Relaxed surfaces of Ca9Si5 (P63/m)

Miller indices refer to the conventional cell with roughly a = 7.9 Å, c = 13.6 Å. A slab's termination, or an adsorbate's site, needn't be the most stable one. Unless it was free, the lattice is the bulk crystal's, which may come from another functional.

A (11-20) slab with O added as an adsorbate (36 Ca, 1 O and 20 Si atoms), relaxed in RPBE with the first 32 atoms held:
57
Lattice="13.6541 0 0 0 14.1794 0 0 0 23.0834" pbc="T T F"
Ca 7.667 11.979 6.466
Ca 12.814 11.979 6.466
Ca 3.414 12.541 6.847
Ca 3.414 6.507 7.039
Ca 8.061 6.569 7.078
Ca 12.42 6.569 7.078
Ca 7.707 2.733 7.227
Ca 12.774 2.733 7.227
Ca 3.414 2.46 7.478
Si 1.166 0.037 7.923
Si 5.661 0.037 7.923
Si 1.168 4.793 8.191
Si 5.659 4.793 8.191
Si 8.146 0.028 8.255
Si 12.335 0.028 8.255
Si 10.241 4.722 8.287
Si 8.042 9.449 8.303
Si 12.439 9.449 8.303
Si 3.414 9.476 8.381
Ca 10.241 11.67 8.979
Ca 1.061 11.374 9.134
Ca 5.767 11.374 9.134
Ca 1.061 7.722 9.464
Ca 5.767 7.722 9.464
Ca 10.241 7.709 9.798
Ca 10.241 1.89 10.051
Ca 1.061 2.173 10.23
Ca 5.767 2.173 10.23
Ca 7.888 4.917 10.353
Ca 12.594 4.917 10.353
Ca 3.414 5.199 10.532
Ca 3.414 13.56 10.785
Ca 7.939 13.46 11.19
Ca 12.541 13.461 11.189
Ca 7.824 9.871 11.542
Ca 12.648 9.88 11.532
Ca 3.418 9.715 11.737
Si 1.092 6.935 12.246
Si 1.197 11.894 12.213
Si 5.629 11.9 12.217
Si 3.414 2.375 12.292
Si 5.762 6.959 12.256
Si 10.239 11.716 12.271
Si 8.004 2.248 12.391
Si 12.477 2.248 12.392
Si 8.147 6.968 12.683
Si 12.363 6.977 12.681
Ca 10.244 4.571 13.121
Ca 0.883 4.253 13.347
Ca 5.949 4.263 13.344
Ca 1.242 0.492 13.497
Ca 5.585 0.499 13.498
Ca 10.24 0.578 13.582
Ca 10.25 8.772 13.786
O 3.409 9.361 14.002
Ca 1.348 9.268 14.161
Ca 5.469 9.291 14.18

A (11-20) slab (36 Ca and 20 Si atoms), relaxed in RPBE with the first 32 atoms held:
56
Lattice="13.6541 0 0 0 14.1794 0 0 0 23.0834" pbc="T T F"
Ca 7.667 11.979 6.466
Ca 12.814 11.979 6.466
Ca 3.414 12.541 6.847
Ca 3.414 6.507 7.039
Ca 8.061 6.569 7.078
Ca 12.42 6.569 7.078
Ca 7.707 2.733 7.227
Ca 12.774 2.733 7.227
Ca 3.414 2.46 7.478
Si 1.166 0.037 7.923
Si 5.661 0.037 7.923
Si 1.168 4.793 8.191
Si 5.659 4.793 8.191
Si 8.146 0.028 8.255
Si 12.335 0.028 8.255
Si 10.241 4.722 8.287
Si 8.042 9.449 8.303
Si 12.439 9.449 8.303
Si 3.414 9.476 8.381
Ca 10.241 11.67 8.979
Ca 1.061 11.374 9.134
Ca 5.767 11.374 9.134
Ca 1.061 7.722 9.464
Ca 5.767 7.722 9.464
Ca 10.241 7.709 9.798
Ca 10.241 1.89 10.051
Ca 1.061 2.173 10.23
Ca 5.767 2.173 10.23
Ca 7.888 4.917 10.353
Ca 12.594 4.917 10.353
Ca 3.414 5.199 10.532
Ca 3.414 13.56 10.785
Ca 7.903 13.482 11.207
Ca 12.577 13.482 11.207
Ca 7.952 9.953 11.362
Ca 12.529 9.953 11.362
Ca 3.413 9.635 11.584
Si 10.24 11.785 12.245
Si 3.413 2.357 12.294
Si 1.341 7.04 12.325
Si 5.481 7.042 12.326
Si 1.215 11.806 12.267
Si 5.612 11.807 12.267
Si 7.991 2.298 12.403
Si 12.491 2.297 12.404
Si 7.984 7.091 12.605
Si 12.493 7.09 12.604
Ca 10.24 4.653 13.097
Ca 0.905 4.339 13.359
Ca 5.925 4.343 13.359
Ca 1.246 0.516 13.514
Ca 5.58 0.518 13.514
Ca 10.241 0.632 13.576
Ca 10.24 8.738 13.704
Ca 0.757 9.293 14.036
Ca 6.069 9.295 14.036
